Relaxed crystal structures

Na2Si9P2 (P-4m2), relaxed in r2SCAN+rVV10:
{"group": "P-4m2", "cell": {"a": 3.823, "c": 17.519}, "sites": [["Si", "1a", 0, 0, 0], ["Si", "2g", 0, 0.5, 0.0777], ["Si", "2f", 0.5, 0.5, 0.1554], ["Si", "2g", 0, 0.5, 0.7671], ["Si", "2e", 0, 0, 0.3102], ["P", "2g", 0, 0.5, 0.3866], ["Na", "2g", 0, 0.5, 0.5562]]}

RbSi5P3 (Pmmn), relaxed in r2SCAN+rVV10:
{"group": "Pmmn", "origin": 1, "cell": {"a": 3.612, "b": 7.676, "c": 14.671}, "sites": [["Si", "2a", 0, 0, 0.0459], ["Si", "2b", 0, 0.5, 0.0514], ["Si", "4e", 0, 0.2458, 0.1402], ["Si", "2b", 0, 0.5, 0.6856], ["P", "4e", 0, 0.2462, 0.7653], ["P", "2a", 0, 0, 0.4035], ["Rb", "2b", 0, 0.5, 0.4007]]}

CsSi13P3 (Pmmn), relaxed in r2SCAN+rVV10:
{"group": "Pmmn", "origin": 1, "cell": {"a": 3.731, "b": 7.695, "c": 25.823}, "sites": [["Si", "2a", 0, 0, 0.0273], ["Si", "2b", 0, 0.5, 0.0266], ["Si", "4e", 0, 0.2509, 0.0791], ["Si", "4e", 0, 0.249, 0.867], ["Si", "2a", 0, 0, 0.8141], ["Si", "2b", 0, 0.5, 0.8153], ["Si", "2a", 0, 0, 0.2382], ["Si", "2b", 0, 0.5, 0.24], ["Si", "4e", 0, 0.2468, 0.2911], ["Si", "2b", 0, 0.5, 0.6119], ["P", "4e", 0, 0.2454, 0.6564], ["P", "2a", 0, 0, 0.4377], ["Cs", "2b", 0, 0.5, 0.4441]]}

CsSi9P3 (Pmmn), relaxed in r2SCAN+rVV10:
{"group": "Pmmn", "origin": 1, "cell": {"a": 3.692, "b": 7.69, "c": 20.442}, "sites": [["Si", "4e", 0, 0.2498, 0.9656], ["Si", "2a", 0, 0, 0.8992], ["Si", "2b", 0, 0.5, 0.9002], ["Si", "2a", 0, 0, 0.168], ["Si", "2b", 0, 0.5, 0.1699], ["Si", "4e", 0, 0.2469, 0.2347], ["Si", "2b", 0, 0.5, 0.642], ["P", "4e", 0, 0.2452, 0.6985], ["P", "2a", 0, 0, 0.4213], ["Cs", "2b", 0, 0.5, 0.4288]]}

KSi25P5 (Imm2), relaxed in r2SCAN+rVV10:
{"group": "Imm2", "cell": {"a": 3.742, "b": 7.634, "c": 44.394}, "sites": [["Si", "4d", 0, 0.2463, 0.1688], ["Si", "2a", 0, 0, 0.1378], ["Si", "2b", 0, 0.5, 0.1388], ["Si", "2a", 0, 0, 0.6073], ["Si", "2b", 0, 0.5, 0.6069], ["Si", "4d", 0, 0.2503, 0.5765], ["Si", "4d", 0, 0.2486, 0.0452], ["Si", "2a", 0, 0, 0.0139], ["Si", "2b", 0, 0.5, 0.0152], ["Si", "2a", 0, 0, 0.4843], ["Si", "2b", 0, 0.5, 0.4823], ["Si", "4d", 0, 0.2437, 0.4527], ["Si", "4d", 0, 0.2593, 0.9214], ["Si", "2a", 0, 0, 0.8941], ["Si", "2b", 0, 0.5, 0.8876], ["Si", "2b", 0, 0.5, 0.3642], ["Si", "2a", 0, 0, 0.3551], ["Si", "4d", 0, 0.2741, 0.3294], ["Si", "2b", 0, 0.5, 0.7268], ["P", "4d", 0, 0.1518, 0.8008], ["P", "4d", 0, 0.2481, 0.6993], ["P", "2a", 0, 0, 0.2555], ["K", "2b", 0, 0.5, 0.2438]]}

RbSi11P3 (P2/m), relaxed in r2SCAN+rVV10:
{"group": "P2/m", "cell": {"a": 9.293, "b": 3.705, "c": 19.675, "beta": 102.11}, "sites": [["Si", "2m", 0.7385, 0, 0.65], ["Si", "2n", 0.0819, 0.5, 0.7132], ["Si", "2m", 0.4318, 0, 0.7653], ["Si", "2n", 0.7894, 0.5, 0.8248], ["Si", "2m", 0.1541, 0, 0.8846], ["Si", "2n", 0.5149, 0.5, 0.942], ["Si", "2m", 0.8747, 0, -0.0001], ["Si", "2n", 0.236, 0.5, 0.0595], ["Si", "2m", 0.5962, 0, 0.1183], ["Si", "2n", 0.9588, 0.5, 0.1741], ["Si", "2m", 0.3151, 0, 0.2379], ["P", "2n", 0.6773, 0.5, 0.2949], ["P", "2m", 0.0131, 0, 0.3506], ["P", "2n", 0.3559, 0.5, 0.4087], ["Rb", "2m", 0.693, 0, 0.4499]]}

CsSi17P3 (Pmmn), relaxed in r2SCAN+rVV10:
{"group": "Pmmn", "origin": 1, "cell": {"a": 3.753, "b": 7.695, "c": 31.23}, "sites": [["Si", "4e", 0, 0.2501, 0.9778], ["Si", "2a", 0, 0, 0.9347], ["Si", "2b", 0, 0.5, 0.9345], ["Si", "2a", 0, 0, 0.1098], ["Si", "2b", 0, 0.5, 0.1096], ["Si", "4e", 0, 0.2506, 0.1529], ["Si", "4e", 0, 0.2492, 0.8028], ["Si", "2a", 0, 0, 0.7591], ["Si", "2b", 0, 0.5, 0.76], ["Si", "2a", 0, 0, 0.284], ["Si", "2b", 0, 0.5, 0.2854], ["Si", "4e", 0, 0.2469, 0.3277], ["Si", "2b", 0, 0.5, 0.5923], ["P", "4e", 0, 0.2454, 0.6291], ["P", "2a", 0, 0, 0.4485], ["Cs", "2b", 0, 0.5, 0.4539]]}
